Relaxed structures from a DFT study of the gas-phase reaction Al(CH3)3 + SiF(OH)(OSiH3)2 → Al(OSiF(OSiH3)2)(CH3)2 + CH4; second reactant: a molecular model of a silanol beside a fluoride, surface modeled: silica

They can include metastable forms and fragments. Learned potentials proposed many of the starting structures.

The reactants' complex (1 Al, 3 C, 1 F, 16 H, 3 O and 3 Si atoms, singlet), relaxed in ωB97X-D3(BJ):
27
pbc="F F F"
Al 0.783 1.36 -0.501
C 2.516 0.456 -0.746
H 2.606 -0.037 -1.73
H 3.341 1.189 -0.689
H 2.728 -0.302 0.028
C 0.341 2.844 -1.726
H -0.718 3.156 -1.668
H 0.561 2.609 -2.784
H 0.936 3.742 -1.485
C 0.056 1.416 1.333
H 0.086 0.432 1.835
H 0.654 2.095 1.966
H -0.983 1.788 1.372
O -0.525 0.029 -1.325
H -1.002 0.432 -2.062
Si -1.226 -1.251 -0.524
F -1.83 -2.157 -1.678
O -2.419 -0.762 0.413
Si -2.899 -0.621 1.99
H -1.817 -1.086 2.887
H -3.241 0.793 2.256
H -4.101 -1.472 2.165
O -0.073 -2.003 0.275
Si 1.275 -2.952 0.125
H 2.235 -2.552 1.176
H 1.856 -2.782 -1.226
H 0.86 -4.362 0.324
